Relaxed surfaces of Ag2GeHgSe4 (I-4)

Miller indices refer to the conventional cell with roughly a = 6.1 Å, c = 11.2 Å. A slab's termination, or an adsorbate's site, needn't be the most stable one. Unless it was free, the lattice is the bulk crystal's, which may come from another functional.

A (101) slab (6 Ag, 3 Ge, 3 Hg and 12 Se atoms), relaxed in r2SCAN with the first 10 atoms held:
24
Lattice="6.0641 0 0 -3.0321 6.54 0 0 0 29.7092" pbc="T T F"
Se 1.373 5.672 11.763
Ag 3.032 3.728 12.573
Se 1.414 1.766 13.419
Ag 0 6.296 13.916
Se -1.373 4.171 14.631
Ge 0 2.323 15.26
Se 4.65 0.494 15.852
Hg 3.032 4.89 16.603
Se 1.373 2.86 17.136
Ag 3.032 0.917 17.946
Se 0.966 4.539 7.763
Ag 2.947 5.948 8.25
Ag 2.75 3.128 8.934
Se 1.818 0.614 9.273
Ge 0.022 5.163 9.855
Se -1.356 3.326 10.523
Hg 0.041 1.094 11.29
Se -1.574 5.454 18.73
Ag 0.236 3.655 19.488
Se 4.861 1.455 19.798
Ge 3.13 6.12 20.613
Hg 2.764 2.047 21.274
Se 1.703 4.422 21.448
Se 1.452 0.139 22.4

A (110) slab (12 Ag, 6 Ge, 6 Hg and 24 Se atoms), relaxed in r2SCAN:
48
Lattice="8.576 0 0 0 11.5892 0 0 0 27.264" pbc="T T F"
Se 8.513 4.568 7.319
Se 4.49 10.43 7.263
Ag 3.013 8.655 8.085
Hg 1.255 2.753 8.3
Se 6.867 7.51 8.911
Se 6.082 1.652 9.083
Ge 4.359 11.585 9.231
Ge 8.529 5.894 9.282
Se 2.227 6.731 9.413
Se 2.102 0.876 9.656
Ag 7.786 0.089 10.104
Ag 5.094 6.152 10.078
Se 8.507 4.557 11.298
Ag 6.393 8.507 11.296
Hg 2.489 8.618 11.268
Se 4.469 10.363 11.329
Ag 1.989 2.911 11.409
Hg 6.502 2.761 11.477
Se 4.244 4.354 11.666
Se 0.062 9.994 11.795
Ag 4.209 0.121 13.65
Se 1.908 1.422 13.64
Ge 4.235 5.712 13.627
Ag 0.079 5.916 13.614
Se 6.207 7.102 13.563
Se 2.38 7.217 13.624
Ge 0.053 11.507 13.637
Se 6.657 1.307 13.701
Se 4.226 4.199 15.469
Se 0.044 10.149 15.598
Hg 6.362 8.555 15.787
Se 8.395 4.569 15.935
Ag 2.299 8.706 15.855
Ag 6.471 2.713 15.968
Hg 1.799 2.823 15.996
Se 4.357 10.351 15.966
Ag 7.77 0.357 17.186
Ag 5.078 5.884 17.16
Se 2.186 6.671 17.608
Se 2.061 0.936 17.851
Ge 4.335 0.099 17.982
Ge 8.505 5.791 18.033
Se 6.782 7.447 18.181
Se 5.997 1.715 18.353
Hg 3.033 8.548 18.964
Ag 1.275 2.86 19.179
Se 4.351 10.362 19.945
Se 8.374 4.635 20.001

A (101) slab (12 Ag, 6 Ge, 6 Hg and 24 Se atoms), relaxed in r2SCAN with the first 22 atoms held:
48
Lattice="6.0641 0 0 0 13.0799 0 0 0 30.5191" pbc="T T F"
Se 1.373 5.672 11.763
Se 4.405 12.212 11.763
Ag 3.032 3.728 12.573
Ag 0 10.268 12.573
Se 1.414 1.766 13.419
Se 4.446 8.306 13.419
Ag 0 6.296 13.916
Ag 3.032 12.836 13.916
Se 4.692 4.171 14.631
Se 1.66 10.711 14.631
Ge 0 2.323 15.26
Ge 3.032 8.863 15.26
Se 4.65 0.494 15.852
Se 1.618 7.034 15.852
Hg 3.032 4.89 16.603
Hg 0 11.43 16.603
Se 1.373 2.86 17.136
Se 4.405 9.4 17.136
Ag 3.032 0.917 17.946
Ag 0 7.457 17.946
Se 4.446 5.495 18.792
Se 1.414 12.035 18.792
Se 1.095 4.44 7.835
Se 4.093 10.843 7.899
Ag 0.028 12.22 8.358
Ag 2.927 3.355 9.064
Se 4.729 6.866 9.082
Se 1.93 0.507 9.207
Ag 5.76 9.268 9.151
Ge 0.096 5.096 9.781
Ge 3.056 11.572 9.881
Se 1.711 9.753 10.645
Se 4.804 3.288 10.69
Hg 0.091 1.029 11.034
Hg 3.181 7.468 11.045
Ag 0.203 3.665 19.324
Ag 3.296 10.306 19.39
Se 4.802 1.446 19.858
Se 1.854 7.982 19.872
Ge 3.064 6.02 20.636
Ge 0.002 12.613 20.621
Hg 2.747 2.068 21.258
Se 1.553 4.377 21.441
Hg 6.025 7.61 21.419
Se 5.031 10.616 21.36
Ag 2.971 11.781 22.045
Se 1.178 0.333 22.547
Se 4.141 6.639 22.649

A (100) slab (8 Ag, 4 Ge, 4 Hg and 16 Se atoms), relaxed in r2SCAN:
32
Lattice="6.0641 0 0 0 11.5892 0 0 0 26.3235" pbc="T T F"
Se 1.915 1.417 7.026
Se 4.167 10.148 7.016
Hg 0.014 1.684 8.515
Ge 3.013 11.479 8.462
Ag 5.846 9.529 8.701
Ag 3.045 5.737 9.946
Se 4.182 1.368 10.059
Se 1.7 10.28 10.098
Se 1.003 4.358 10.158
Se 4.927 7.33 10.232
Ag 5.996 0.073 11.516
Ag 2.909 3.249 11.572
Ge 0.016 5.834 11.726
Hg 3.069 8.561 11.699
Se 1.666 1.397 13.141
Se 4.62 4.511 13.078
Se 1.366 7.191 13.183
Se 4.476 10.305 13.245
Ge 3.016 0.039 14.597
Hg 6.027 2.767 14.625
Ag 3.101 5.868 14.807
Ag 0.124 9.044 14.752
Se 4.169 1.535 16.092
Se 1.332 4.485 16.225
Se 2.029 10.152 16.165
Se 4.914 7.163 16.264
Ag 6.051 11.532 16.377
Ag 3.25 3.734 17.622
Hg 3.018 7.478 17.808
Ge 0.019 5.684 17.862
Se 4.929 4.353 19.308
Se 1.118 7.212 19.298

A (103) slab (8 Ag, 4 Ge, 4 Hg and 16 Se atoms), relaxed in r2SCAN with the first 12 atoms held:
32
Lattice="6.0641 0 0 -3.0321 10.7851 0 0 0 26.9938" pbc="T T F"
Ag 3.032 0.556 11.273
Se 1.373 2.644 11.538
Hg 3.032 4.67 12.087
Se 1.618 6.903 12.504
Ge 3.032 8.784 12.902
Se 1.66 10.699 13.278
Ag 0 2.113 13.716
Se 4.446 4.104 14.287
Ag 0 6.227 14.531
Se -1.66 8.315 14.797
Hg 0 10.341 15.345
Se 1.618 1.789 15.762
Se 0.989 3.397 7.58
Se 1.418 7.624 7.781
Ag 2.925 2.083 8.358
Ag 2.525 5.336 8.511
Se 4.857 0.911 9.349
Hg 3.01 8.647 9.293
Ge -0.083 2.974 9.619
Se -1.375 4.991 10.03
Ag 0.45 6.964 10.09
Se -1.424 9.058 11.145
Ge 3.065 3.62 16.158
Se 1.826 5.679 16.441
Ag 3.314 7.788 17.182
Se 1.425 9.699 17.541
Ag -0.064 1.271 17.841
Hg -0.238 5.265 17.89
Se 4.246 3.238 18.193
Ge -0.504 9.431 18.823
Se -1.289 7.301 19.303
Se 1.496 0.355 19.79
